Relaxed point defects in BeGeN2 (Pna21)

Each is one defect in a periodic cell, named by the atoms that it adds and removes. Nearby atoms may have rearranged, and its site needn't be the most stable one. Unless it was free, the lattice is the bulk crystal's, which may come from another functional.

One interstitial Co atom (Be32CoGe32N64, charge +2, atomic moments summing to 1 μB), loosely relaxed in r2SCAN:
129
Lattice="0 5.9063 -9.6753 0 -5.9063 -9.6753 -10.2882 5.9063 0" pbc="T T T"
N -2.205 2.282 -17.582
N -9.931 6.595 -17.589
N -4.667 3.756 -17.452
N -7.213 5.184 -17.546
Be -0.421 -0.736 -16.923
Ge -3.035 0.742 -16.919
Ge -5.604 2.224 -16.912
Be -8.136 3.659 -16.923
N -0.364 -0.675 -15.171
N -8.08 3.647 -15.181
N -2.939 3.641 -15.157
N -5.508 5.235 -15.151
N -0.465 2.158 -15.056
N -3.036 0.797 -15.045
N -5.607 2.167 -15.039
N -8.181 6.701 -15.034
Ge -2.096 -0.731 -14.511
Be -4.726 0.744 -14.507
Be -7.296 2.221 -14.513
Be -2.157 2.221 -14.509
Ge -9.817 3.698 -14.506
Ge -4.667 3.692 -14.496
Ge -7.241 5.171 -14.495
Be -9.885 6.645 -14.494
N -2.199 2.285 -12.754
N -7.342 8.17 -12.752
N -4.766 0.679 -12.734
N -7.345 2.28 -12.741
N -9.917 6.585 -12.744
N -4.771 6.592 -12.729
N -2.096 -0.798 -12.638
N -9.819 3.748 -12.636
N -4.677 3.75 -12.615
N -7.245 5.114 -12.629
N -2.108 5.115 -12.62
N -9.829 9.654 -12.649
Ge -0.474 -3.68 -12.09
Be -2.983 -2.207 -12.074
Be -5.564 -0.719 -12.098
Be -0.409 -0.739 -12.093
Ge -8.203 0.74 -12.135
Ge -3.01 0.736 -12.125
Ge -5.604 2.218 -12.114
Ge -0.466 2.217 -12.101
Be -8.14 3.71 -12.108
Be -2.981 3.697 -12.079
Be -5.555 5.173 -12.079
Ge -8.184 6.639 -12.089
N -8.178 9.407 -10.385
N -2.958 -2.259 -10.317
N -5.566 -0.654 -10.28
N -0.368 -0.679 -10.331
N -2.943 3.635 -10.316
N -8.124 3.679 -10.35
N -5.523 5.229 -10.317
N -0.382 5.22 -10.327
N -0.477 -3.743 -10.213
N -8.219 0.769 -10.246
N -2.958 0.792 -10.246
N -0.488 2.138 -10.222
N -5.579 2.164 -10.205
N -8.188 6.687 -10.214
N -3.05 6.71 -10.204
N -5.628 8.085 -10.204
Ge -7.405 -0.911 -9.803
Be -7.451 2.34 -9.75
Be -2.171 -3.689 -9.663
Ge -2.083 -0.748 -9.664
Be -9.912 0.738 -9.669
Be -4.475 0.791 -9.723
Be -2.137 2.222 -9.669
Ge -9.851 3.697 -9.669
Ge -7.254 5.187 -9.661
Ge -2.119 5.187 -9.665
Be -9.876 6.64 -9.668
Be -4.733 6.659 -9.657
Be -7.313 8.069 -9.663
Ge -9.895 9.565 -9.668
Ge -4.681 -2.221 -9.642
Ge -4.662 3.725 -9.646
Co -6.343 0.795 -9.02
N -4.69 0.72 -7.853
N -7.273 2.208 -7.923
N -2.173 2.287 -7.905
N -9.907 6.592 -7.907
N -4.771 6.6 -7.9
N -7.338 8.184 -7.908
N -2.082 -0.795 -7.792
N -9.801 3.74 -7.796
N -4.655 3.78 -7.776
N -7.241 5.112 -7.788
N -2.099 5.122 -7.791
N -9.803 9.661 -7.799
Ge -0.479 -3.675 -7.248
Be -2.972 -2.209 -7.236
Be -5.489 -0.753 -7.202
Be -0.397 -0.734 -7.243
Ge -8.241 0.726 -7.201
Ge -2.954 0.744 -7.212
Ge -0.444 2.223 -7.236
Be -8.14 3.736 -7.243
Be -2.958 3.707 -7.234
Be -5.546 5.191 -7.234
Ge -8.178 6.643 -7.243
Ge -5.53 2.283 -7.146
N -0.367 -0.678 -5.492
N -8.082 3.627 -5.504
N -2.939 3.637 -5.479
N -5.512 5.232 -5.476
N -3.022 0.798 -5.351
N -0.458 2.17 -5.369
N -8.177 6.702 -5.368
N -5.598 2.181 -5.315
Ge -2.095 -0.737 -4.815
Be -4.715 0.742 -4.803
Be -7.302 2.217 -4.816
Be -2.153 2.223 -4.814
Ge -9.827 3.689 -4.844
Ge -4.657 3.72 -4.788
Ge -7.248 5.168 -4.836
Be -9.88 6.648 -4.834
N -2.207 2.282 -3.06
N -9.936 6.589 -3.078
N -4.682 3.766 -2.919
N -7.26 5.106 -2.95
Be -8.163 3.654 -2.47
Be -0.422 -0.74 -2.417
Ge -3.035 0.741 -2.402
Ge -5.612 2.223 -2.405

One interstitial Zn atom (Be32Ge32N64Zn, charge +2), loosely relaxed in r2SCAN:
129
Lattice="0 5.9063 -9.6753 0 -5.9063 -9.6753 -10.2882 5.9063 0" pbc="T T T"
N -2.205 2.285 -17.576
N -9.936 6.598 -17.581
N -7.259 5.136 -17.517
N -4.673 3.755 -17.449
Be -0.424 -0.737 -16.916
Ge -3.036 0.745 -16.914
Ge -5.61 2.222 -16.906
Be -8.137 3.673 -16.914
N -0.361 -0.673 -15.164
N -8.084 3.643 -15.165
N -2.936 3.645 -15.158
N -5.513 5.234 -15.139
N -3.035 0.8 -15.04
N -5.607 2.172 -15.033
N -0.464 2.162 -15.046
N -8.181 6.701 -15.013
Ge -2.092 -0.729 -14.511
Be -4.726 0.747 -14.504
Be -7.302 2.221 -14.506
Be -2.155 2.225 -14.505
Ge -9.821 3.695 -14.501
Ge -4.662 3.695 -14.493
Ge -7.246 5.166 -14.482
Be -9.887 6.648 -14.481
N -2.195 2.29 -12.751
N -4.763 0.681 -12.729
N -7.346 2.283 -12.736
N -9.917 6.588 -12.734
N -4.768 6.591 -12.723
N -7.343 8.171 -12.736
N -2.093 -0.8 -12.637
N -9.818 3.751 -12.63
N -4.669 3.758 -12.619
N -7.245 5.115 -12.617
N -2.102 5.118 -12.613
N -9.828 9.655 -12.637
Ge -0.465 -3.68 -12.083
Be -2.976 -2.21 -12.067
Be -5.558 -0.734 -12.092
Be -0.408 -0.738 -12.085
Ge -8.189 0.739 -12.124
Ge -3.001 0.737 -12.135
Ge -5.601 2.231 -12.127
Ge -0.466 2.22 -12.089
Be -8.142 3.713 -12.1
Be -2.976 3.701 -12.076
Be -5.554 5.175 -12.074
Ge -8.185 6.64 -12.076
N -8.174 9.412 -10.374
N -2.947 -2.265 -10.31
N -5.548 -0.691 -10.305
N -0.371 -0.677 -10.324
N -2.964 0.792 -10.253
N -2.94 3.638 -10.312
N -8.126 3.686 -10.343
N -5.521 5.231 -10.312
N -0.371 5.223 -10.318
N -0.465 -3.746 -10.205
N -8.181 0.764 -10.228
N -0.491 2.139 -10.213
N -5.586 2.181 -10.231
N -8.189 6.687 -10.202
N -3.044 6.708 -10.198
N -5.624 8.072 -10.197
Ge -7.375 -0.921 -9.79
Be -4.505 0.754 -9.833
Be -7.425 2.354 -9.785
Be -2.161 -3.692 -9.656
Ge -2.087 -0.744 -9.66
Be -9.897 0.738 -9.66
Be -2.142 2.223 -9.664
Ge -9.851 3.701 -9.657
Ge -4.662 3.722 -9.651
Ge -2.109 5.186 -9.657
Be -9.878 6.641 -9.658
Be -4.731 6.655 -9.653
Be -7.313 8.067 -9.655
Ge -9.893 9.564 -9.657
Ge -4.671 -2.236 -9.645
Ge -7.25 5.189 -9.648
Zn -6.318 0.824 -8.883
N -7.313 2.262 -7.863
N -2.183 2.287 -7.9
N -9.912 6.593 -7.899
N -4.771 6.603 -7.894
N -7.343 8.183 -7.902
N -2.095 -0.788 -7.788
N -4.721 0.734 -7.82
N -9.812 3.748 -7.785
N -4.656 3.792 -7.775
N -7.243 5.115 -7.777
N -2.1 5.125 -7.784
N -9.813 9.661 -7.791
Ge -0.48 -3.671 -7.24
Be -2.976 -2.206 -7.233
Be -5.5 -0.778 -7.168
Be -0.402 -0.731 -7.237
Ge -8.258 0.724 -7.176
Ge -2.971 0.75 -7.212
Ge -0.45 2.225 -7.232
Be -8.14 3.722 -7.228
Be -2.959 3.711 -7.231
Be -5.549 5.202 -7.23
Ge -8.181 6.645 -7.235
Ge -5.546 2.335 -7.098
N -0.37 -0.673 -5.485
N -8.087 3.633 -5.481
N -2.94 3.638 -5.474
N -5.511 5.234 -5.469
N -3.028 0.8 -5.35
N -0.463 2.166 -5.364
N -8.179 6.703 -5.36
N -5.598 2.19 -5.283
Ge -2.097 -0.732 -4.808
Be -4.715 0.741 -4.793
Be -7.31 2.224 -4.794
Be -2.153 2.223 -4.807
Ge -9.829 3.695 -4.832
Ge -4.652 3.729 -4.769
Ge -7.249 5.171 -4.826
Be -9.879 6.649 -4.825
N -2.2 2.281 -3.053
N -9.924 6.59 -3.065
N -4.672 3.762 -2.91
N -7.253 5.103 -2.941
Be -8.162 3.656 -2.458
Be -0.415 -0.738 -2.407
Ge -3.032 0.742 -2.398
Ge -5.609 2.219 -2.399

One interstitial Zn atom (Be32Ge32N64Zn), loosely relaxed in r2SCAN:
129
Lattice="0 5.9063 -9.6753 0 -5.9063 -9.6753 -10.2882 5.9063 0" pbc="T T T"
N -2.192 2.28 -17.587
N -9.916 6.562 -17.581
N -4.649 3.689 -17.501
N -7.266 5.05 -17.536
Be -8.141 3.685 -16.956
Be -0.4 -0.724 -16.93
Ge -3.011 0.747 -16.937
Ge -5.615 2.218 -16.935
N -0.373 -0.672 -15.169
N -8.088 3.635 -15.182
N -2.943 3.648 -15.172
N -5.524 5.253 -15.176
N -3.041 0.803 -15.059
N -5.612 2.177 -15.06
N -0.477 2.168 -15.06
N -8.248 6.708 -15.009
Ge -2.098 -0.721 -14.511
Be -4.726 0.756 -14.503
Be -7.3 2.223 -14.517
Be -2.158 2.222 -14.516
Ge -9.827 3.698 -14.524
Ge -4.668 3.692 -14.506
Ge -7.289 5.182 -14.51
Be -9.902 6.65 -14.498
N -4.772 0.699 -12.751
N -7.341 2.282 -12.764
N -2.201 2.282 -12.76
N -9.825 3.761 -12.655
N -9.933 6.596 -12.742
N -4.735 6.571 -12.673
N -7.357 8.191 -12.725
N -2.106 -0.78 -12.639
N -4.674 3.755 -12.635
N -7.243 5.131 -12.645
N -2.091 5.118 -12.632
N -9.821 9.659 -12.642
Ge -0.448 -3.676 -12.09
Be -2.972 -2.199 -12.082
Be -5.546 -0.728 -12.094
Be -0.42 -0.727 -12.091
Ge -8.18 0.731 -12.134
Ge -3.036 0.747 -12.092
Ge -5.614 2.229 -12.077
Ge -0.471 2.23 -12.09
Be -8.141 3.715 -12.125
Be -2.968 3.701 -12.098
Be -5.55 5.171 -12.079
Ge -8.196 6.652 -12.099
N -2.908 3.646 -10.354
N -8.122 3.69 -10.407
N -8.095 9.535 -10.357
N -2.931 -2.264 -10.327
N -5.516 -0.672 -10.342
N -0.383 -0.663 -10.341
N -8.199 0.774 -10.277
N -5.516 5.24 -10.342
N -0.363 5.233 -10.34
N -0.456 -3.74 -10.216
N -3.037 0.81 -10.222
N -5.62 2.185 -10.195
N -0.468 2.17 -10.219
N -8.193 6.721 -10.227
N -3.02 6.706 -10.193
N -5.611 8.073 -10.236
Be -7.43 2.232 -9.754
Be -2.145 -3.681 -9.662
Ge -4.673 -2.218 -9.704
Ge -7.262 -0.738 -9.715
Ge -2.108 -0.72 -9.667
Be -9.869 0.739 -9.667
Be -4.728 0.751 -9.662
Be -2.152 2.222 -9.677
Ge -9.835 3.708 -9.678
Ge -4.625 3.717 -9.693
Ge -7.262 5.196 -9.725
Ge -2.083 5.178 -9.658
Be -9.885 6.655 -9.68
Be -4.727 6.66 -9.685
Be -7.303 8.131 -9.693
Ge -9.819 9.603 -9.68
N -7.815 2.388 -8.132
N -4.645 0.524 -7.95
N -2.189 2.287 -7.915
N -9.922 6.598 -7.918
N -4.746 6.64 -7.926
N -7.344 8.172 -7.926
N -2.086 -0.789 -7.793
N -9.961 3.812 -7.808
N -4.551 3.925 -7.839
N -7.267 5.113 -7.831
N -2.072 5.125 -7.79
N -9.817 9.658 -7.806
Zn -6.236 3.216 -7.685
Be -5.535 -0.912 -7.371
Ge -0.46 -3.706 -7.267
Be -2.963 -2.212 -7.262
Be -0.455 -0.715 -7.255
Ge -8.132 0.768 -7.259
Ge -0.459 2.235 -7.262
Be -8.382 3.726 -7.278
Be -2.97 3.707 -7.254
Ge -8.191 6.652 -7.266
Ge -2.985 0.743 -7.249
Be -5.42 5.29 -7.245
Ge -5.823 1.196 -6.694
N -0.369 -0.67 -5.493
N -8.099 3.632 -5.519
N -2.918 3.641 -5.491
N -5.501 5.233 -5.502
N -3.018 0.801 -5.361
N -0.461 2.165 -5.387
N -8.176 6.701 -5.393
N -5.545 2.144 -5.124
Ge -7.246 5.169 -4.858
Ge -2.093 -0.73 -4.826
Be -7.333 2.224 -4.768
Be -2.141 2.224 -4.824
Ge -9.835 3.69 -4.836
Ge -4.636 3.708 -4.822
Be -9.878 6.652 -4.843
Be -4.619 0.749 -4.66
N -2.187 2.281 -3.064
N -9.919 6.596 -3.094
N -7.241 5.109 -2.989
N -4.656 3.776 -2.941
Be -0.403 -0.732 -2.419
Ge -2.997 0.741 -2.378
Ge -5.6 2.234 -2.438
Be -8.135 3.696 -2.421

One interstitial Zn atom (Be32Ge32N64Zn, charge -2), loosely relaxed in r2SCAN:
129
Lattice="0 5.9063 -9.6753 0 -5.9063 -9.6753 -10.2882 5.9063 0" pbc="T T T"
N -2.214 2.261 -17.576
N -9.923 6.564 -17.567
N -4.669 3.713 -17.484
N -7.243 5.141 -17.516
Be -8.12 3.732 -16.961
Be -0.394 -0.722 -16.932
Ge -3.029 0.73 -16.918
Ge -5.617 2.198 -16.948
N -0.37 -0.672 -15.184
N -2.938 3.63 -15.166
N -8.081 3.655 -15.207
N -5.493 5.228 -15.198
N -5.609 2.14 -15.074
N -8.192 6.722 -15.083
N -3.023 0.795 -15.041
N -0.501 2.146 -15.034
Ge -9.826 3.69 -14.557
Ge -7.249 5.206 -14.585
Ge -2.088 -0.734 -14.5
Be -4.697 0.734 -14.459
Be -7.313 2.232 -14.506
Be -2.156 2.204 -14.501
Ge -4.683 3.671 -14.542
Be -9.87 6.647 -14.533
N -7.318 2.263 -12.792
N -9.912 6.579 -12.763
N -4.717 6.587 -12.752
N -4.75 0.689 -12.723
N -2.187 2.261 -12.738
N -9.839 3.748 -12.707
N -4.652 3.724 -12.676
N -7.22 5.129 -12.724
N -7.319 8.174 -12.731
N -2.089 -0.797 -12.623
N -2.101 5.1 -12.616
N -9.835 9.646 -12.586
Ge -8.163 0.693 -12.192
Be -8.154 3.699 -12.242
Be -5.489 5.163 -12.169
Ge -0.432 -3.671 -12.059
Be -2.956 -2.22 -12.054
Be -0.381 -0.758 -12.075
Be -5.558 -0.747 -12.117
Ge -3.022 0.726 -12.07
Ge -5.606 2.222 -12.097
Ge -0.456 2.196 -12.069
Be -2.973 3.679 -12.094
Ge -8.168 6.633 -12.134
N -8.143 3.638 -10.628
N -5.384 5.246 -10.498
N -2.915 -2.277 -10.305
N -5.503 -0.684 -10.345
N -0.321 -0.728 -10.311
N -8.198 0.742 -10.324
N -2.913 3.611 -10.333
N -0.371 5.211 -10.317
N -8.16 6.7 -10.272
N -8.071 9.529 -10.347
N -0.446 -3.748 -10.188
N -3.004 0.775 -10.204
N -0.448 2.136 -10.2
N -5.613 2.152 -10.222
N -3.001 6.702 -10.195
N -5.588 8.05 -10.209
Be -7.463 2.229 -9.871
Ge -7.192 5.12 -9.87
Be -2.126 -3.691 -9.652
Ge -4.664 -2.22 -9.686
Ge -2.045 -0.753 -9.654
Ge -7.246 -0.729 -9.708
Be -9.867 0.732 -9.659
Be -4.708 0.729 -9.669
Be -2.144 2.199 -9.666
Ge -4.657 3.697 -9.705
Ge -2.098 5.156 -9.657
Be -9.838 6.603 -9.675
Be -4.71 6.617 -9.697
Be -7.295 8.098 -9.692
Ge -9.803 9.585 -9.683
Ge -9.692 3.618 -9.587
N -8.073 2.499 -8.319
Zn -6.678 3.799 -8.169
N -4.673 0.587 -7.935
N -2.201 2.281 -7.912
N -9.919 6.598 -7.905
N -4.769 6.561 -7.903
N -7.351 8.183 -7.928
N -2.104 -0.792 -7.779
N -4.695 3.718 -7.782
N -2.118 5.096 -7.785
N -9.816 9.657 -7.808
N -10.018 3.85 -7.716
Be -2.975 -2.218 -7.251
Be -5.53 -0.774 -7.292
Ge -8.074 0.896 -7.328
Ge -0.468 2.231 -7.268
Ge -0.477 -3.707 -7.243
Be -0.481 -0.697 -7.206
Ge -3.002 0.732 -7.245
Be -2.991 3.674 -7.228
Ge -8.221 6.709 -7.154
Ge -5.691 1.909 -7.078
Be -8.479 3.724 -7.057
N -7.278 5.177 -6.986
Be -5.453 5.259 -7.038
N -2.906 3.623 -5.473
N -0.382 -0.671 -5.444
N -3.015 0.796 -5.367
N -0.482 2.168 -5.399
N -8.171 3.515 -5.39
N -5.388 5.217 -5.354
N -8.271 6.816 -5.269
N -5.534 2.141 -5.219
Ge -7.268 5.174 -5.026
Ge -2.114 -0.738 -4.813
Be -4.681 0.734 -4.787
Be -7.3 2.193 -4.785
Be -2.133 2.216 -4.819
Ge -9.874 3.668 -4.771
Ge -4.617 3.667 -4.76
Be -9.904 6.672 -4.793
N -2.172 2.271 -3.051
N -7.233 5.087 -3.053
N -9.94 6.586 -3.055
N -4.634 3.736 -2.892
Be -0.414 -0.739 -2.389
Ge -3.003 0.735 -2.389
Ge -5.583 2.201 -2.411
Be -8.102 3.697 -2.442

One interstitial Zn atom (Be32Ge32N64Zn, charge -4), loosely relaxed in r2SCAN:
129
Lattice="0 5.9063 -9.6753 0 -5.9063 -9.6753 -10.2882 5.9063 0" pbc="T T T"
N -2.2 2.278 -17.577
N -9.891 6.553 -17.555
N -4.667 3.747 -17.495
N -7.264 5.038 -17.545
Ge -3.025 0.733 -16.953
Ge -5.631 2.253 -16.955
Be -8.136 3.703 -16.982
Be -0.357 -0.706 -16.926
N -0.387 -0.687 -15.169
N -8.095 3.635 -15.211
N -2.95 3.632 -15.173
N -5.516 5.215 -15.202
N -3.029 0.793 -15.063
N -5.62 2.143 -15.082
N -0.518 2.133 -15.027
N -8.276 6.688 -15.007
Ge -9.835 3.679 -14.558
Ge -7.278 5.202 -14.591
Ge -2.113 -0.747 -14.51
Be -4.699 0.726 -14.48
Be -7.32 2.218 -14.518
Be -2.164 2.198 -14.513
Ge -4.698 3.674 -14.543
Be -9.894 6.622 -14.499
N -7.308 2.254 -12.807
N -2.191 2.253 -12.752
N -4.71 6.585 -12.762
N -4.752 0.692 -12.741
N -9.836 3.74 -12.706
N -4.644 3.729 -12.684
N -7.217 5.119 -12.732
N -9.932 6.559 -12.733
N -7.345 8.159 -12.716
N -2.098 -0.804 -12.628
N -2.096 5.108 -12.636
N -9.846 9.64 -12.603
Ge -8.149 0.685 -12.201
Be -8.139 3.699 -12.245
Be -5.501 5.174 -12.177
Be -2.967 -2.225 -12.074
Be -5.561 -0.754 -12.146
Be -0.384 -0.775 -12.052
Ge -3.028 0.721 -12.074
Ge -5.598 2.232 -12.09
Ge -0.462 2.188 -12.069
Be -2.957 3.682 -12.106
Ge -8.176 6.607 -12.116
Ge -0.425 -3.676 -12.05
N -8.114 3.651 -10.651
N -5.394 5.286 -10.54
N -5.507 -0.677 -10.371
N -2.87 3.617 -10.383
N -8.083 9.516 -10.374
N -2.917 -2.275 -10.316
N -0.308 -0.762 -10.295
N -8.172 0.738 -10.334
N -0.356 5.213 -10.328
N -8.159 6.68 -10.26
N -0.438 -3.759 -10.184
N -3.007 0.773 -10.208
N -0.448 2.127 -10.203
N -5.584 2.194 -10.224
N -2.991 6.706 -10.198
N -5.59 8.071 -10.236
Be -7.433 2.257 -9.868
Ge -7.158 5.088 -9.82
Be -2.115 -3.688 -9.651
Ge -4.667 -2.205 -9.696
Ge -7.249 -0.754 -9.711
Ge -2.034 -0.755 -9.654
Be -4.733 0.759 -9.66
Be -2.148 2.207 -9.681
Ge -4.607 3.786 -9.705
Be -9.834 6.577 -9.68
Be -4.718 6.637 -9.708
Be -7.302 8.085 -9.71
Ge -9.805 9.579 -9.689
Be -9.842 0.729 -9.65
Ge -2.083 5.157 -9.649
Ge -9.613 3.552 -9.526
N -8.169 2.553 -8.389
Zn -6.524 3.712 -8.073
N -4.749 0.597 -7.937
N -2.209 2.293 -7.93
N -4.402 4.162 -7.946
N -9.936 6.593 -7.909
N -4.768 6.676 -7.924
N -7.361 8.175 -7.945
N -2.14 -0.755 -7.779
N -1.99 5.16 -7.78
N -9.821 9.643 -7.815
N -10.057 3.866 -7.676
Be -2.98 -2.204 -7.261
Be -5.567 -0.766 -7.308
Ge -3.075 0.771 -7.267
Ge -8.033 0.89 -7.303
Ge -0.481 2.224 -7.277
Be -2.96 3.75 -7.29
Ge -0.459 -3.72 -7.24
Be -0.511 -0.687 -7.202
Ge -8.225 6.698 -7.19
Be -8.462 3.728 -7.116
Be -5.367 5.306 -7.125
Ge -5.881 1.861 -7.05
N -7.282 5.167 -7.026
N -2.918 3.612 -5.497
N -0.394 -0.664 -5.442
N -3.041 0.804 -5.382
N -0.495 2.158 -5.402
N -8.186 3.496 -5.408
N -5.379 5.218 -5.398
N -8.271 6.798 -5.296
N -5.599 2.079 -5.179
Ge -7.26 5.15 -5.074
Ge -2.129 -0.726 -4.832
Be -4.708 0.724 -4.791
Be -7.354 2.157 -4.761
Be -2.148 2.215 -4.832
Ge -4.655 3.631 -4.83
Ge -9.886 3.662 -4.793
Be -9.898 6.669 -4.802
N -2.166 2.266 -3.055
N -7.234 5.073 -3.079
N -9.932 6.585 -3.064
N -4.64 3.729 -2.939
Be -8.115 3.685 -2.455
Be -0.408 -0.741 -2.398
Ge -3.006 0.732 -2.389
Ge -5.592 2.2 -2.441

One interstitial Zn atom (Be32Ge32N64Zn, charge -3, atomic moments summing to 0.8 μB), loosely relaxed in r2SCAN:
129
Lattice="0 5.9063 -9.6753 0 -5.9063 -9.6753 -10.2882 5.9063 0" pbc="T T T"
N -2.202 2.277 -17.582
N -9.903 6.561 -17.564
N -4.669 3.733 -17.494
N -7.264 5.076 -17.539
Ge -5.624 2.23 -16.956
Be -8.132 3.711 -16.977
Be -0.382 -0.712 -16.934
Ge -3.025 0.742 -16.941
N -0.383 -0.679 -15.18
N -8.091 3.644 -15.214
N -2.946 3.634 -15.174
N -5.509 5.221 -15.204
N -3.028 0.796 -15.058
N -5.615 2.145 -15.082
N -0.509 2.141 -15.033
N -8.25 6.7 -15.038
Ge -9.833 3.685 -14.563
Ge -7.269 5.202 -14.589
Ge -2.104 -0.74 -14.51
Be -4.7 0.733 -14.477
Be -7.316 2.227 -14.518
Be -2.161 2.203 -14.512
Ge -4.691 3.675 -14.544
Be -9.888 6.632 -14.513
N -7.313 2.26 -12.804
N -2.188 2.258 -12.751
N -4.714 6.587 -12.76
N -4.752 0.694 -12.738
N -9.838 3.746 -12.711
N -4.647 3.73 -12.683
N -7.219 5.122 -12.731
N -9.921 6.568 -12.745
N -7.337 8.162 -12.722
N -2.095 -0.798 -12.631
N -2.097 5.108 -12.634
N -9.84 9.644 -12.602
Ge -8.154 0.69 -12.2
Be -8.146 3.7 -12.248
Be -5.501 5.172 -12.178
Ge -0.426 -3.671 -12.058
Be -2.963 -2.22 -12.071
Be -0.385 -0.765 -12.066
Be -5.562 -0.748 -12.138
Ge -3.026 0.726 -12.077
Ge -5.602 2.231 -12.096
Ge -0.458 2.194 -12.074
Be -2.961 3.684 -12.107
Ge -8.17 6.612 -12.116
N -8.127 3.644 -10.641
N -5.392 5.276 -10.524
N -5.506 -0.676 -10.364
N -2.883 3.623 -10.369
N -8.078 9.52 -10.368
N -2.917 -2.272 -10.316
N -0.315 -0.745 -10.305
N -8.181 0.74 -10.332
N -0.356 5.215 -10.329
N -8.157 6.681 -10.257
N -0.439 -3.754 -10.189
N -3.007 0.778 -10.211
N -0.448 2.132 -10.206
N -5.593 2.184 -10.226
N -2.995 6.707 -10.204
N -5.589 8.067 -10.229
Be -7.44 2.243 -9.878
Ge -7.168 5.091 -9.834
Be -2.12 -3.686 -9.657
Ge -4.665 -2.208 -9.696
Ge -2.042 -0.751 -9.656
Ge -7.249 -0.745 -9.716
Be -9.85 0.731 -9.659
Be -4.723 0.751 -9.668
Be -2.146 2.207 -9.679
Ge -4.622 3.759 -9.718
Ge -2.081 5.165 -9.662
Be -9.836 6.591 -9.678
Be -4.715 6.637 -9.71
Be -7.298 8.089 -9.703
Ge -9.803 9.581 -9.69
Ge -9.652 3.587 -9.565
N -8.109 2.524 -8.353
Zn -6.555 3.704 -8.103
N -4.72 0.595 -7.94
N -2.208 2.291 -7.927
N -4.531 3.995 -7.883
N -9.926 6.596 -7.909
N -4.764 6.632 -7.924
N -7.358 8.174 -7.94
N -2.124 -0.769 -7.782
N -2.056 5.135 -7.791
N -9.823 9.65 -7.816
N -10.032 3.857 -7.705
Be -2.979 -2.206 -7.261
Be -5.555 -0.777 -7.306
Ge -3.046 0.757 -7.264
Ge -8.046 0.889 -7.31
Ge -0.478 2.228 -7.277
Be -2.983 3.718 -7.268
Ge -0.465 -3.712 -7.244
Be -0.495 -0.69 -7.21
Ge -8.218 6.693 -7.175
Be -8.458 3.735 -7.097
Be -5.403 5.292 -7.103
Ge -5.857 1.806 -7.032
N -7.278 5.157 -7.019
N -2.916 3.618 -5.492
N -0.388 -0.666 -5.45
N -3.032 0.803 -5.381
N -0.491 2.164 -5.405
N -8.175 3.508 -5.404
N -5.387 5.22 -5.389
N -8.27 6.808 -5.287
N -5.574 2.106 -5.193
Ge -7.265 5.166 -5.059
Ge -2.122 -0.729 -4.83
Be -4.695 0.727 -4.788
Be -7.34 2.173 -4.768
Be -2.144 2.218 -4.831
Ge -9.88 3.667 -4.789
Ge -4.641 3.651 -4.804
Be -9.903 6.672 -4.803
N -2.168 2.271 -3.058
N -7.235 5.081 -3.074
N -9.934 6.588 -3.064
N -4.64 3.735 -2.924
Be -8.111 3.69 -2.454
Be -0.409 -0.738 -2.401
Ge -3.004 0.736 -2.396
Ge -5.59 2.202 -2.433
